Relaxed surfaces of GdScTeO6 (P321)

Miller indices refer to the conventional cell with roughly a = 8.8 Å, c = 5.1 Å. A slab's termination, or an adsorbate's site, needn't be the most stable one. Unless it was free, the lattice is the bulk crystal's, which may come from another functional.

A (11-21) slab (12 Gd, 72 O, 12 Sc and 12 Te atoms, net moment 84 μB), relaxed in r2SCAN with the first 42 atoms held:
108
Lattice="10.2557 0 0 -1.2734 10.1763 0 0 0 28.4989" pbc="T T F"
O 3.054 2.374 11.857
O -0.278 5.914 11.994
O 5.9 9.283 12.033
Gd 8.093 4.704 12.141
Gd 3.663 8.614 12.141
O 1.754 7.322 12.536
O 9.264 0.404 12.627
O 5.801 4.193 12.649
Gd 1.093 1.238 12.653
Sc 4.955 2.286 12.714
Sc 1.653 5.201 12.714
O 6.907 6.531 13.152
Sc 7.525 8.525 13.186
O 4.387 0.269 13.318
O 6.937 1.63 13.345
O 0.616 3.434 13.301
Te 5.139 5.822 13.431
O -0.638 8.297 13.521
O 3.441 4.984 13.77
O 4.546 7.529 14.093
O 8.478 4.271 14.406
O 2.059 0.806 14.633
O 0.756 5.558 14.669
O 4.469 2.327 14.789
Te 3.879 0.522 15.142
Te -0.013 3.858 15.078
O 7.087 9.323 15.065
O 5.623 5.285 15.214
O 9.743 2.018 15.391
O 2.292 8.825 15.351
Gd 7.506 1.349 15.499
Gd 0.406 7.615 15.499
O 5.597 0.057 15.894
O 1.578 3.315 15.985
Gd 3.663 4.149 16.011
O 8.371 7.104 16.006
Sc 7.525 5.197 16.072
Sc 4.222 8.112 16.072
Sc 1.112 1.26 16.544
O -0.779 9.443 16.51
O 6.957 3.18 16.675
O 3.185 6.345 16.658
O 4.429 9.907 7.722
O 1.97 8.593 7.759
O 6.053 5.037 7.855
O 8.594 6.374 8.071
O 7.538 2.825 8.364
O 1.931 3.641 8.418
Te 7.754 4.752 8.534
Te 3.705 8.351 8.464
O 3.298 6.471 8.666
O -1.017 10.066 8.751
Gd 5.548 1.667 8.898
Gd 1.04 5.651 8.853
O 5.456 7.742 9.006
O 9.5 4.151 9.101
O 3.247 1.324 9.232
Gd 7.767 8.502 9.218
Sc 0.889 9.674 9.287
Sc 9.459 1.966 9.385
Sc 4.969 5.641 9.698
O 4.404 3.623 9.75
O 8.148 0.421 9.908
O 0.469 7.575 9.927
Te 2.597 2.965 10.039
O 3.128 9.092 10.054
O 7.064 5.294 10.2
O 0.908 2.101 10.444
O 2.016 4.698 10.741
O 5.903 1.371 11.043
O 8.456 2.58 11.191
O 8.449 8.058 11.247
O 0.595 9.603 11.412
O 4.576 6.412 11.633
Te 7.664 0.922 11.739
Te 0.037 7.8 11.794
O 9.509 4.552 16.7
Te 7.713 8.737 16.788
O 3.218 0.973 16.915
O 6.018 7.869 17.114
O 8.367 0.281 17.392
O 0.789 7.181 17.71
O 4.61 3.621 17.929
O 3.347 8.495 17.969
O 7.027 5.244 18.122
O 0.669 2.091 18.29
Te 2.555 6.804 18.468
Te 6.481 3.43 18.556
O 8.182 8.278 18.557
O 6.073 1.551 18.845
O 2.03 4.961 18.767
Gd 4.214 0.291 18.916
Gd -0.329 4.476 19.041
O 8.179 2.932 19.23
O 4.172 6.218 19.338
Sc 7.994 0.646 19.398
Gd 6.252 7.203 19.362
Sc -0.158 7.93 19.444
O 0.681 10.043 19.639
Sc 3.718 4.109 19.683
O 5.761 9.237 19.904
Te 1.129 1.554 20.002
O 3.022 2.134 19.968
O 9.329 6.292 20.013
O 1.836 7.594 19.999
O 5.688 4.021 20.18
O 9.806 0.64 20.44
O 0.685 3.177 20.767

A (11-20) slab (9 Gd, 54 O, 9 Sc and 9 Te atoms, net moment 63 μB), relaxed in r2SCAN with the first 27 atoms held:
81
Lattice="5.1335 0 0 0 15.3778 0 0 0 27.8601" pbc="T T F"
Gd 0 2.954 12.129
Gd 0 12.423 12.129
O 1.534 4.578 12.359
O 3.704 5.878 12.427
O 1.429 9.5 12.427
O 3.6 10.8 12.359
O 4.029 0.856 12.511
O 1.104 14.522 12.511
Gd 0 7.689 12.807
Te 0 0 13.835
O 1.104 1.574 13.756
Te 2.616 5.126 13.835
Te 2.518 10.252 13.835
O 4.029 13.803 13.756
O 3.704 3.53 13.888
O 1.429 11.848 13.888
O 1.534 6.678 14.098
O 3.6 8.699 14.098
O 1.534 4.122 15.048
O 3.6 11.256 15.048
Sc 2.567 2.202 15.106
Sc 2.567 13.175 15.106
O 4.029 0.718 15.238
O 3.704 5.969 15.191
O 1.429 9.408 15.191
O 1.104 14.659 15.238
Sc 2.567 7.689 15.731
O 3.061 3.469 7.881
O 2.073 11.909 7.881
O 0.874 6.559 8.069
O 4.26 8.819 8.069
O 0.913 1.974 8.171
Gd 4.955 4.571 8.206
Gd 0.179 10.807 8.206
O 4.221 13.404 8.171
Gd 0 0 8.808
Te 0 7.689 9.298
Te 2.289 2.589 9.351
O 3.869 6.17 9.369
O 1.264 9.208 9.369
Te 2.844 12.789 9.351
O 3.401 1.052 9.523
O 1.733 14.326 9.523
O 1.161 4.088 9.854
O 3.972 11.29 9.854
O 3.546 3.527 10.502
O 1.588 11.85 10.502
Sc 2.491 5.526 10.705
Sc 2.642 9.852 10.705
O 1.311 1.577 10.763
O 1.047 6.954 10.786
O 4.086 8.424 10.786
O 3.823 13.801 10.763
Sc 2.567 0 11.325
Gd 5.067 4.71 16.473
Gd 0.067 10.667 16.473
O 1.46 1.757 16.845
O 3.673 13.621 16.845
O 3.541 3.145 16.858
O 1.592 12.233 16.858
O 1.159 6.795 17.033
O 3.974 8.583 17.033
Gd 0 0 17.286
O 4.026 6.128 18.116
O 1.108 9.25 18.116
O 1.254 4.141 18.152
O 3.88 11.236 18.152
Te 2.412 2.603 18.331
Te 2.721 12.774 18.331
Te 0 7.689 18.362
O 3.637 1.095 18.578
O 1.497 14.283 18.578
Sc 2.386 5.534 19.074
Sc 2.747 9.843 19.074
O 1.342 1.56 19.526
O 3.791 13.818 19.526
O 3.213 3.721 19.617
O 1.921 11.657 19.617
O 1.118 6.936 19.686
O 4.016 8.441 19.686
Sc 2.567 0 19.839

A (01-11) slab (9 Gd, 54 O, 9 Sc and 9 Te atoms, net moment 63 μB), relaxed in r2SCAN with the first 29 atoms held:
81
Lattice="8.8784 0 0 -4.4392 9.2451 0 0 0 27.9921" pbc="T T F"
Gd 1.706 0.393 11.763
O 4.176 2.862 11.959
Sc 2.543 4.276 12.258
O 4.176 5.69 12.556
Gd 1.706 8.158 12.752
O 1.324 5.8 12.999
O 5.915 1.115 13.126
O -1.403 5.685 13.075
O -0.053 0.708 13.272
O 3.226 0.735 13.379
Sc 7.607 2.444 13.48
Te 4.439 2.172 13.722
O 5.848 3.401 14.209
O 3.084 3.477 14.158
O 0.079 3.778 14.348
Te 0 5.701 14.392
Gd 5.467 5.701 14.392
O 0.079 7.623 14.436
O 3.084 7.925 14.626
O -3.031 8.001 14.575
Te 4.439 9.23 15.063
Sc -1.272 8.958 15.304
O 7.666 1.422 15.405
O 4.386 1.449 15.513
O 1.476 1.042 15.659
O -1.403 5.717 15.71
O 1.324 5.602 15.786
Gd 1.706 3.244 16.033
O 4.176 5.712 16.229
O 4.099 0.228 7.734
Sc 2.811 1.697 8.365
O 1.176 2.962 8.515
O 3.808 3.31 8.504
Gd 2.066 5.107 8.644
O 1.536 7.451 8.691
O 7.358 2.814 8.883
O 4.205 6.951 9.023
O -1.218 7.138 9.085
Te 0.015 8.51 9.326
Sc 3.156 8.713 9.401
O 5.893 0.471 9.895
O 0.148 0.887 9.951
Te -0.056 2.837 10.023
Gd 5.441 2.829 10.005
O 3.223 0.68 10.065
O 0.195 4.77 10.065
O 5.854 5.079 10.408
O 3.037 5.14 10.506
Te 4.522 6.369 10.802
Sc -1.197 6.116 10.874
O 0.09 7.769 11.171
O 3.322 7.856 11.234
O 1.388 2.74 11.345
O -2.906 7.445 11.37
O -1.316 2.846 11.495
Sc 2.497 7.163 16.47
O 4.17 8.561 16.839
Gd 6.124 1.777 16.957
O -1.36 8.697 17.343
O -0.18 3.51 17.443
O 1.366 8.718 17.351
O 3.209 3.659 17.642
O 5.893 3.971 17.586
Sc -1.365 5.327 17.717
Te 4.414 5.122 18.039
O 2.943 6.344 18.403
O 5.783 6.406 18.428
O -0.029 6.685 18.423
O 1.583 1.802 18.469
Gd -3.299 8.748 18.564
O 4.722 1.301 18.804
Te 0.015 8.623 18.751
Te 0.165 2.888 19.207
O 7.969 1.434 19.416
Sc 3.311 2.625 19.397
O -0.638 4.526 19.709
O 4.198 4.42 19.801
Gd 1.381 5.936 19.948
O -1.481 8.811 19.889
O 1.189 8.096 20.144
O 1.588 3.464 20.36

A (11-21) slab (12 Gd, 72 O, 12 Sc and 12 Te atoms, net moment 84 μB), relaxed in r2SCAN with the first 41 atoms held:
108
Lattice="10.2557 0 0 -1.2734 10.1763 0 0 0 28.488" pbc="T T F"
Te -0.013 3.858 12.032
O 7.087 9.323 12.02
Te 3.879 0.522 12.097
O 5.623 5.285 12.169
O 9.743 2.018 12.346
O 2.292 8.825 12.306
Gd 7.506 1.349 12.453
Gd 0.406 7.615 12.453
O 5.597 0.057 12.848
O 1.578 3.315 12.939
Gd 3.663 4.149 12.966
Sc 7.525 5.197 13.026
O 8.371 7.104 12.961
Sc 4.222 8.112 13.026
Sc 1.112 1.26 13.499
O -0.779 9.443 13.464
O 6.957 3.18 13.63
O 3.185 6.345 13.613
O 9.506 4.542 13.658
Te 7.709 8.734 13.743
O 3.205 1.032 13.834
O 6.01 7.895 14.082
O 8.389 0.264 14.406
O 0.792 7.182 14.718
O 4.629 3.717 14.946
O 3.326 8.47 14.982
O 7.039 5.238 15.101
O 0.675 2.058 15.378
Te 2.556 6.769 15.39
Te 6.449 3.433 15.454
O 8.193 8.196 15.527
O 6.135 1.56 15.664
O 2.057 4.929 15.704
Gd 4.249 0.35 15.811
Gd -0.18 4.26 15.811
O 8.167 2.968 16.206
O 4.148 6.227 16.297
Gd 6.232 7.061 16.324
O 0.685 10.016 16.319
Sc 8.065 0.847 16.384
Sc -0.161 8.108 16.384
O 5.946 1.271 8.035
O 8.408 2.606 8.056
O 8.543 7.962 8.182
O 2.158 3.364 8.336
O 0.74 9.421 8.35
O -0.178 5.819 8.688
O 4.532 6.532 8.719
Te 7.666 1.04 8.754
Te 0.013 7.76 8.819
O 3.158 2.456 8.86
O 5.941 9.349 8.997
Gd 3.702 8.559 9.143
Gd 8.153 4.589 9.199
O 1.793 7.195 9.31
O 9.362 0.429 9.372
Gd 1.294 1.32 9.439
O 5.87 4.21 9.549
Sc 1.7 5.024 9.621
Sc 4.997 2.311 9.664
O 6.974 6.505 10.083
Sc 7.528 8.5 10.085
O 0.486 3.38 10.239
O 4.441 0.262 10.266
O 7.05 1.803 10.333
Te 5.161 5.838 10.345
O -0.64 8.21 10.523
O 3.468 4.955 10.683
O 4.585 7.58 11.046
O 8.473 4.294 11.344
O 2.071 0.828 11.491
O 0.76 5.538 11.509
O 4.494 2.322 11.728
O 3.07 2.202 16.773
Sc 3.665 4.2 16.914
O -0.651 6.047 17.031
O 1.824 7.5 16.976
O 5.772 9.242 17.01
Te 1.307 1.471 17.092
O 5.782 3.931 17.208
O 9.864 0.6 17.418
O 0.698 3.188 17.693
O 3.33 9.988 18.046
O 7.315 6.591 18.19
O 7.122 1.239 18.29
O -0.51 8.157 18.424
O 1.796 0.974 18.837
O 3.306 5.03 18.782
Te 5.137 9.705 18.819
Te 9.161 6.355 18.895
O 4.617 7.833 19.149
Gd 6.802 3.312 19.201
O 8.725 4.501 19.203
Gd 2.239 7.508 19.157
O 0.617 5.884 19.567
Sc 0.309 3.483 19.705
O 6.768 9.149 19.65
Gd 8.855 10.066 19.679
Sc 3.693 0.656 19.768
O 4.582 2.725 19.892
Sc 6.395 6.977 19.948
O 9.601 1.903 20.198
O 5.802 5.099 20.214
O 1.642 9.178 20.333
O 5.645 0.238 20.359
Te 3.713 4.296 20.493
O 8.384 7.031 20.481
O 2.07 3.335 20.649

A (10-11) slab (9 Gd, 54 O, 9 Sc and 9 Te atoms, net moment 63 μB), relaxed in r2SCAN with the first 32 atoms held:
81
Lattice="8.8784 0 0 4.4392 9.2451 0 0 0 28.1375" pbc="T T F"
O 11.909 6.413 11.841
O 5.795 2.214 11.909
Sc 6.335 4.276 11.9
O 5.795 6.337 11.891
O 3.031 2.138 11.959
O 8.799 6.397 12.242
Gd 7.173 8.158 12.394
Sc 1.272 2.444 13.123
O 4.492 0.185 13.263
O 1.213 0.274 13.329
Te 4.439 2.117 13.282
O 4.702 4.009 13.32
O 10.281 4.49 13.515
O 7.555 4.376 13.591
O 11.841 9.14 13.583
Gd 3.411 5.701 14.035
Te 8.878 5.701 14.035
O 2.963 2.262 14.487
O 7.555 7.026 14.478
O 10.281 6.912 14.554
O 5.652 1.883 14.74
O 4.702 7.393 14.749
Te 8.878 0.04 14.787
O 8.931 1.971 14.806
Sc 10.15 8.958 14.946
Gd 7.173 3.244 15.675
O 8.799 5.005 15.827
O 7.47 0.019 16.11
O 3.031 4.989 16.229
O 5.795 5.065 16.178
Sc 6.335 7.126 16.169
O 5.795 9.188 16.161
O 7.353 8.581 7.757
O 8.587 3.701 7.971
Gd 7.227 5.379 8.451
O 4.709 1.226 8.817
O 1.665 1.861 9.014
O 8.826 6.747 9.037
O 5.635 6.884 9.028
Te 8.661 8.7 9.089
Sc 5.554 9.104 9.065
O 8.122 1.189 9.252
O 11.839 6.434 9.332
Te 8.982 2.866 9.617
Gd 3.484 2.811 9.921
O 7.542 4.103 10.23
O 10.335 4.146 10.161
O 4.835 4.593 10.253
O 7.279 8.983 10.314
O 10.019 8.444 10.393
Te 4.423 6.484 10.49
Sc 10.219 6.185 10.634
O 4.564 8.398 10.71
Gd 7.253 0.465 11.412
O 8.925 2.204 11.455
O 4.445 0.04 16.54
Gd 2.642 1.861 16.677
O 4.483 3.036 17.474
Te 4.398 4.961 17.569
Sc 10.128 5.306 17.589
O 4.855 6.845 17.622
O 10.101 3.197 17.749
O 7.443 2.823 17.814
O 7.578 7.283 17.763
O 10.239 7.361 18.028
Te 8.863 8.639 18.36
Gd 12.346 8.36 18.517
O 3.105 0.804 18.606
O 2.973 5.351 18.725
O 9.013 0.992 18.855
O 5.855 0.507 18.963
Sc 5.881 2.561 19.035
O 5.569 4.658 19.069
Te 8.861 2.927 19.221
O 8.783 4.858 19.182
Gd 6.828 6.407 19.688
Sc 1.737 0.519 20.064
O 5.312 8.003 20.095
O 8.267 8.132 20.1
O 7.364 2.782 20.366
O 1.302 2.486 20.497

A (02-21) slab (12 Gd, 72 O, 12 Sc and 12 Te atoms, net moment 84 μB), relaxed in r2SCAN with the first 42 atoms held:
108
Lattice="8.8784 0 0 -4.4392 12.827 0 0 0 27.6908" pbc="T T F"
O 7.666 0.411 11.8
Gd 1.706 2.338 11.785
O 4.386 0.472 11.892
O 0.079 10.046 11.899
O -3.031 10.447 11.905
O 3.084 10.393 11.978
Te 4.439 11.769 11.955
O 1.476 0.137 12.165
Sc -1.272 11.593 12.273
Te 0 8.218 12.497
Gd 5.467 8.218 12.497
Sc -1.272 4.843 12.722
O 5.915 3.472 12.83
Te 4.439 4.667 13.04
O 3.084 6.043 13.017
O -0.053 3.137 13.103
O 5.848 5.989 13.09
O 0.079 6.39 13.096
Gd 6.145 1.271 13.21
O 3.226 3.198 13.195
O -1.403 8.671 13.734
O 1.324 8.589 13.844
O 4.176 11.705 13.846
Sc 2.543 10.273 14.036
O 4.176 8.84 14.226
O 1.324 11.956 14.228
O -1.403 11.874 14.338
O -1.213 4.52 14.877
Gd 1.706 6.447 14.862
O 4.518 1.328 14.976
O 1.408 1.729 14.982
Te 0 3.051 15.032
O 4.386 4.581 14.969
O 7.523 1.675 15.055
O 1.476 4.246 15.242
Sc 3.168 2.875 15.35
Gd -3.411 12.327 15.575
Te 0 12.327 15.575
Sc -1.272 8.952 15.799
O 5.915 7.581 15.907
Te 4.439 8.776 16.117
O 3.084 10.152 16.094
O 0.495 0.316 8.109
O 3.456 0.429 8.145
O 1.323 3.707 8.079
O 7.413 3.765 8.257
Sc 1.759 1.801 8.398
O 3.13 8.937 8.489
O 5.906 6.502 8.722
Gd -2.677 11.294 8.713
O -3.044 9.008 8.791
O 3.317 6.167 8.926
O -0.236 9.337 8.873
O 0.027 6.106 8.95
Te 4.426 7.703 8.957
Sc -1.179 7.715 9.217
Te -0.001 4.272 9.312
Gd 5.581 4.229 9.404
Sc 7.777 0.675 9.525
O 1.454 12.205 9.543
O 5.763 1.875 9.661
Te 4.38 0.546 9.858
O 0.19 2.261 9.928
Gd 1.538 9.903 9.924
O 3.065 1.98 10.047
O 4.4 11.756 10.055
O -1.234 11.866 10.224
O -1.42 4.52 10.705
O 1.295 4.496 10.761
O 4.182 7.715 10.802
Sc 2.529 6.125 10.868
O 1.316 7.831 11.148
O 4.219 4.751 11.152
O -1.437 7.782 11.277
O -3.039 10.11 16.128
O 0.105 10.532 16.239
O 3.245 7.236 16.29
O 0.048 7.255 16.321
Gd 6.207 5.386 16.377
O -1.423 12.797 16.836
O -0.281 2.989 16.931
O 1.294 12.753 16.983
Sc 6.958 1.607 17.153
O 8.585 0.039 17.296
O 2.769 3.168 17.363
O 5.634 3.24 17.408
O -1.308 8.661 17.813
Gd 1.739 10.656 18.022
O 4.371 8.666 18.062
O -1.208 5.677 18.152
O 4.461 5.361 18.256
Sc 3.123 7.04 18.279
Te -0.073 7.194 18.278
O 1.496 8.413 18.386
O 1.379 5.895 18.509
Te 4.126 3.496 18.603
Gd 0.823 3.632 18.728
Sc 3.272 0.114 18.825
Te 0.027 0.133 19.125
O 4.445 1.748 19.214
O 7.815 1.706 19.151
O -0.25 11.19 19.222
O 1.498 1.353 19.284
O -2.958 11.7 19.341
Gd -1.766 9.685 19.566
O 3.16 11.749 19.618
O 2.865 3.906 19.899
O -0.59 7.745 20.016

A (10-10) slab (6 Gd, 36 O, 6 Sc and 6 Te atoms, net moment 42 μB), relaxed in r2SCAN with the first 23 atoms held:
54
Lattice="5.1335 0 0 0 8.8784 0 0 0 30.1941" pbc="T T F"
O 3.704 1.408 11.994
O 3.704 7.523 12.085
O 4.029 4.518 12.23
O 1.534 8.615 12.794
O 1.104 5.763 12.949
O 1.104 3.036 13.086
Gd 0 1.028 13.805
Te 0 4.439 13.805
Sc 2.567 6.982 13.805
O 4.029 3.036 14.523
O 4.029 5.763 14.66
O 3.6 8.615 14.815
O 1.104 4.518 15.379
O 1.429 7.523 15.524
O 1.429 1.408 15.615
Sc 2.567 3.168 16.007
Te 2.518 0 16.368
Gd 0 6.145 16.759
O 3.6 1.476 16.916
O 3.704 4.386 17.335
O 3.6 7.666 17.372
O 1.534 3.226 17.926
O 1.429 8.826 17.963
O 0.989 0.077 7.809
O 1.505 3.117 7.843
O 1.138 5.84 8.223
Sc 2.164 7.622 8.421
Te 2.29 4.459 8.821
Gd 0.107 1.587 8.978
O 3.549 5.879 8.953
O 3.608 3.301 9.603
O 3.617 8.795 9.612
O 1.465 7.614 10.356
O 1.401 4.377 10.477
O 1.516 1.474 10.696
Gd 5.002 6.091 10.753
Te 2.609 8.877 11.249
Sc 2.595 3.137 11.657
O 1.537 5.906 18.382
Gd 0.02 1.699 18.54
Te 2.609 4.424 18.946
Sc 2.557 7.581 19.266
O 3.724 3.047 19.716
O 3.72 5.834 19.686
O 4.089 8.871 19.858
O 1.55 4.175 20.51
O 1.235 7.558 20.788
O 1.145 1.354 20.871
Gd 5.042 5.467 21.501
Te 5.094 8.864 21.452
Sc 2.855 2.69 21.584
O 4.028 1.227 22.332
O 3.695 4.159 22.418
O 4.475 7.451 22.475
